Relaxed crystal structures

Ta2TcSe6 (Cm), relaxed in r2SCAN+rVV10:
{"group": "Cm", "cell": {"a": 5.851, "b": 10.132, "c": 6.753, "beta": 106.65}, "sites": [["Ta", "4b", 0, 0.1667, 0], ["Tc", "2a", 0.5002, 0, 0.9997], ["Se", "2a", 0.0893, 0, 0.744], ["Se", "2a", 0.258, 0, 0.255], ["Se", "4b", 0.0787, 0.3366, 0.7442], ["Se", "4b", 0.248, 0.3367, 0.2556]]}

TaSe2 (R3m), relaxed in r2SCAN+rVV10:
{"group": "R3m", "cell": {"a": 3.455, "c": 19.466}, "sites": [["Ta", "3a", 0, 0, 0], ["Se", "3a", 0, 0, 0.2479], ["Se", "3a", 0, 0, 0.419]]}

TaTc (Pm-3m), relaxed in r2SCAN+rVV10:
{"group": "Pm-3m", "cell": {"a": 3.163}, "sites": [["Ta", "1a", 0, 0, 0], ["Tc", "1b", 0.5, 0.5, 0.5]]}

TiTa2Tc (F-43m), relaxed in r2SCAN+rVV10:
{"group": "F-43m", "cell": {"a": 6.386}, "sites": [["Tc", "4a", 0, 0, 0], ["Ta", "4b", 0.5, 0.5, 0.5], ["Ta", "4c", 0.25, 0.25, 0.25], ["Ti", "4d", 0.75, 0.75, 0.75]]}

Ta3Tc (Fm-3m), relaxed in r2SCAN+rVV10:
{"group": "Fm-3m", "cell": {"a": 6.439}, "sites": [["Ta", "4a", 0, 0, 0], ["Ta", "8c", 0.25, 0.25, 0.25], ["Tc", "4b", 0.5, 0.5, 0.5]]}

TiTa2Tc (P4mm), relaxed in r2SCAN+rVV10:
{"group": "P4mm", "cell": {"a": 3.141, "c": 6.672}, "sites": [["Tc", "1a", 0, 0, 0], ["Ta", "1b", 0.5, 0.5, 0.2292], ["Ta", "1a", 0, 0, 0.503], ["Ti", "1b", 0.5, 0.5, 0.7711]]}

Ti2TaTc (P4mm), relaxed in r2SCAN+rVV10:
{"group": "P4mm", "cell": {"a": 3.139, "c": 6.654}, "sites": [["Tc", "1a", 0, 0, 0], ["Ta", "1b", 0.5, 0.5, 0.2344], ["Ti", "1a", 0, 0, 0.4976], ["Ti", "1b", 0.5, 0.5, 0.7786]]}

Hf2TaTc (P4mm), relaxed in r2SCAN+rVV10:
{"group": "P4mm", "cell": {"a": 3.209, "c": 7.225}, "sites": [["Tc", "1a", 0, 0, 0], ["Ta", "1b", 0.5, 0.5, 0.2033], ["Hf", "1a", 0, 0, 0.4758], ["Hf", "1b", 0.5, 0.5, 0.7694]]}

TiTa3Tc (I4mm), relaxed in r2SCAN+rVV10:
{"group": "I4mm", "cell": {"a": 3.18, "c": 16.595}, "sites": [["Tc", "2a", 0, 0, 0], ["Ta", "2a", 0, 0, 0.5937], ["Ti", "2a", 0, 0, 0.1976], ["Ta", "2a", 0, 0, 0.7999], ["Ta", "2a", 0, 0, 0.4055]]}

TiTaTc (I4mm), relaxed in r2SCAN+rVV10:
{"group": "I4mm", "cell": {"a": 3.14, "c": 9.667}, "sites": [["Tc", "2a", 0, 0, 0], ["Ta", "2a", 0, 0, 0.6561], ["Ti", "2a", 0, 0, 0.3433]]}

Ti2TaTc2 (I4mm), relaxed in r2SCAN+rVV10:
{"group": "I4mm", "cell": {"a": 3.126, "c": 15.748}, "sites": [["Tc", "2a", 0, 0, 0], ["Ti", "2a", 0, 0, 0.5971], ["Tc", "2a", 0, 0, 0.1984], ["Ta", "2a", 0, 0, 0.7923], ["Ti", "2a", 0, 0, 0.4086]]}

Ti3Ta2Tc3 (P4mm), relaxed in r2SCAN+rVV10:
{"group": "P4mm", "cell": {"a": 3.121, "c": 12.787}, "sites": [["Tc", "1a", 0, 0, 0], ["Ta", "1b", 0.5, 0.5, 0.1172], ["Ta", "1a", 0, 0, 0.2607], ["Ti", "1b", 0.5, 0.5, 0.4045], ["Tc", "1a", 0, 0, 0.5153], ["Ti", "1b", 0.5, 0.5, 0.6382], ["Tc", "1a", 0, 0, 0.7576], ["Ti", "1b", 0.5, 0.5, 0.8742]]}

Ti4TaTc4 (I4mm), relaxed in r2SCAN+rVV10:
{"group": "I4mm", "cell": {"a": 3.108, "c": 28.068}, "sites": [["Tc", "2a", 0, 0, 0], ["Ta", "2a", 0, 0, 0.5532], ["Ti", "2a", 0, 0, 0.1182], ["Tc", "2a", 0, 0, 0.6695], ["Ti", "2a", 0, 0, 0.2253], ["Tc", "2a", 0, 0, 0.7797], ["Ti", "2a", 0, 0, 0.3344], ["Tc", "2a", 0, 0, 0.8892], ["Ti", "2a", 0, 0, 0.4429]]}

Ti4Ta2Tc3 (I4mm), relaxed in r2SCAN:
{"group": "I4mm", "cell": {"a": 3.114, "c": 29.357}, "sites": [["Tc", "2a", 0, 0, 0], ["Ti", "2a", 0, 0, 0.5484], ["Ta", "2a", 0, 0, 0.1127], ["Ti", "2a", 0, 0, 0.6774], ["Tc", "2a", 0, 0, 0.2283], ["Ta", "2a", 0, 0, 0.7812], ["Ti", "2a", 0, 0, 0.3439], ["Tc", "2a", 0, 0, 0.8932], ["Ti", "2a", 0, 0, 0.4462]]}

TiTaTc (P4mm), relaxed in r2SCAN:
{"group": "P4mm", "cell": {"a": 3.132, "c": 9.796}, "sites": [["Tc", "1a", 0, 0, 0], ["Ta", "1b", 0.5, 0.5, 0.1536], ["Ta", "1a", 0, 0, 0.3424], ["Ti", "1b", 0.5, 0.5, 0.5315], ["Tc", "1a", 0, 0, 0.6795], ["Ti", "1b", 0.5, 0.5, 0.8359]]}

Ti4TaTc4 (I4mm), relaxed in LDA:
{"group": "I4mm", "cell": {"a": 3.069, "c": 27.66}, "sites": [["Tc", "2a", 0, 0, 0], ["Ta", "2a", 0, 0, 0.5541], ["Ti", "2a", 0, 0, 0.118], ["Tc", "2a", 0, 0, 0.6696], ["Ti", "2a", 0, 0, 0.2255], ["Tc", "2a", 0, 0, 0.7798], ["Ti", "2a", 0, 0, 0.3346], ["Tc", "2a", 0, 0, 0.8894], ["Ti", "2a", 0, 0, 0.4431]]}
